Crystal record: SrHg5P4 (P-3m1)

This crystal was built from SrMg5P4 (P-3m1; itself a constructed crystal) by replacing Mg by Hg.

How was it computed?
We optimised the atoms and lattice with plane-wave r2SCAN in VASP, keeping the symmetry. We then ran the hybrid HSE06 (VASP) on the result. For comparison we relaxed it with PBEsol (GPAW) and the machine-learned potential MACE-MPA-0.

Computing times, on virtual CPUs of a shared Intel Xeon server
Method | k-points | One run
r2SCAN (VASP) | 9×9×2 | not given
r2SCAN (GPAW) | 9×9×2 | 2.2 min on 8 CPUs
PBEsol (GPAW) | 9×9×2 | 3.6 min on 2 CPUs
TPSS (VASP) | 9×9×2 | not given
HSE06 (VASP) | 8×8×2 | not given
HSEsol (VASP) | 5×5×1 | not given
MACE-MPA-0 | n/a | under 1 s on 1 CPU
One run is the wall time to compute the 10-atom cell from scratch, at fixed geometry with those k-points, plus any analysis of its bands, orbitals and charges, which differs between methods. HSE06 (VASP) takes its exact exchange from every second k-point along each axis.

A machine-learned potential finds that this structure, once disturbed, distorts and gains at least 98 meV per atom. The formation energy's elemental references include orthorhombic P. HSE06 tends to make a metal's bands too wide and its moments too large, so a GGA is often nearer to measurement. The density of states is a broadened average over interpolated bands, and can be 20% or more from the value at the Fermi level itself.

What does the calculation predict?
Formation energy (eV/atom): r2SCAN gives −0.021, PBEsol gives −0.063, MACE-MPA-0 gives 0.002
Volume per atom (Å³): r2SCAN gives 23.60, PBEsol gives 22.61, MACE-MPA-0 gives 24.56
Density of states at E_F (states/eV per atom): r2SCAN gives 0.24, HSE06 gives 0.16, PBEsol gives 0.24

It has no band gap in r2SCAN. It has none in HSE06 either.

What is known of its stability?
At 0 K, MACE-MPA-0 finds a vibration that is very soft or unstable.

Where are the atoms?
{"space_group": "P-3m1 (No. 164)", "abc_angstrom": [4.298, 4.298, 14.75], "angles": [90, 90, 120], "sites": [["Hg", "1b", 0, 0, 0.5], ["Hg", "2d", 0.3333, 0.6667, 0.178], ["Hg", "2d", 0.6667, 0.3333, 0.3305], ["P", "2d", 0.3333, 0.6667, 0.3861], ["P", "2d", 0.6667, 0.3333, 0.1274], ["Sr", "1a", 0, 0, 0]]}